Relaxed crystal structures

Ba12PdAu6 (R-3), relaxed in r2SCAN:
{"group": "R-3", "cell": {"a": 14.516, "c": 13.619}, "sites": [["Ba", "18f", 0.0264, 0.215, 0.3934], ["Ba", "18f", 0.038, 0.2008, 0.8822], ["Pd", "3a", 0, 0, 0], ["Au", "18f", 0.0449, 0.2656, 0.6461]]}

Pd2AuCd (P4/mmm), relaxed in r2SCAN:
{"group": "P4/mmm", "cell": {"a": 4.243, "c": 3.674}, "sites": [["Pd", "2e", 0, 0.5, 0.5], ["Cd", "1a", 0, 0, 0], ["Au", "1c", 0.5, 0.5, 0]]}

Pd2AuZn (P4/mmm), relaxed in r2SCAN:
{"group": "P4/mmm", "cell": {"a": 4.122, "c": 3.589}, "sites": [["Pd", "2e", 0, 0.5, 0.5], ["Zn", "1a", 0, 0, 0], ["Au", "1c", 0.5, 0.5, 0]]}

Pd2AuZn (P4/mmm), relaxed in r2SCAN:
{"group": "P4/mmm", "cell": {"a": 2.954, "c": 6.902}, "sites": [["Pd", "2g", 0, 0, 0.2784], ["Au", "1c", 0.5, 0.5, 0], ["Zn", "1d", 0.5, 0.5, 0.5]]}

Pd3Au2Cd (Cmmm), relaxed in r2SCAN:
{"group": "Cmmm", "cell": {"a": 12.594, "b": 4.211, "c": 3.714}, "sites": [["Cd", "2a", 0, 0, 0], ["Au", "4g", 0.3334, 0, 0], ["Pd", "2c", 0.5, 0, 0.5], ["Pd", "4h", 0.1672, 0, 0.5]]}

MgPd4Au3 (I4/mmm), relaxed in r2SCAN:
{"group": "I4/mmm", "cell": {"a": 5.83, "c": 7.54}, "sites": [["Mg", "2a", 0, 0, 0], ["Au", "2b", 0, 0, 0.5], ["Au", "4c", 0, 0.5, 0], ["Pd", "8f", 0.25, 0.25, 0.25]]}

Pd4Au3In (I4/mmm), relaxed in r2SCAN:
{"group": "I4/mmm", "cell": {"a": 5.97, "c": 7.376}, "sites": [["In", "2a", 0, 0, 0], ["Au", "2b", 0, 0, 0.5], ["Au", "4c", 0, 0.5, 0], ["Pd", "8f", 0.25, 0.25, 0.25]]}

Pd3Au2Cd (C2/m), relaxed in r2SCAN:
{"group": "C2/m", "cell": {"a": 8.374, "b": 4.275, "c": 5.581, "beta": 99.49}, "sites": [["Pd", "2a", 0, 0, 0], ["Pd", "4i", 0.3335, 0, 0.6651], ["Au", "4i", 0.3325, 0, 0.164], ["Cd", "2c", 0, 0, 0.5]]}

Pd3Au2Cd (P-3m1), relaxed in r2SCAN:
{"group": "P-3m1", "cell": {"a": 4.534, "c": 5.542}, "sites": [["Cd", "1a", 0, 0, 0], ["Au", "2d", "1/3", "2/3", 0.3368], ["Pd", "1b", 0, 0, 0.5], ["Pd", "2d", "1/3", "2/3", 0.8358]]}

Pd3Au2Cd (P4/nmm), relaxed in r2SCAN:
{"group": "P4/nmm", "origin": 1, "cell": {"a": 4.245, "c": 10.935}, "sites": [["Au", "2c", 0, 0.5, -0.0013], ["Cd", "2c", 0, 0.5, 0.3321], ["Au", "2c", 0, 0.5, 0.6678], ["Pd", "4f", 0, 0, 0.1664], ["Pd", "2b", 0, 0, 0.5]]}
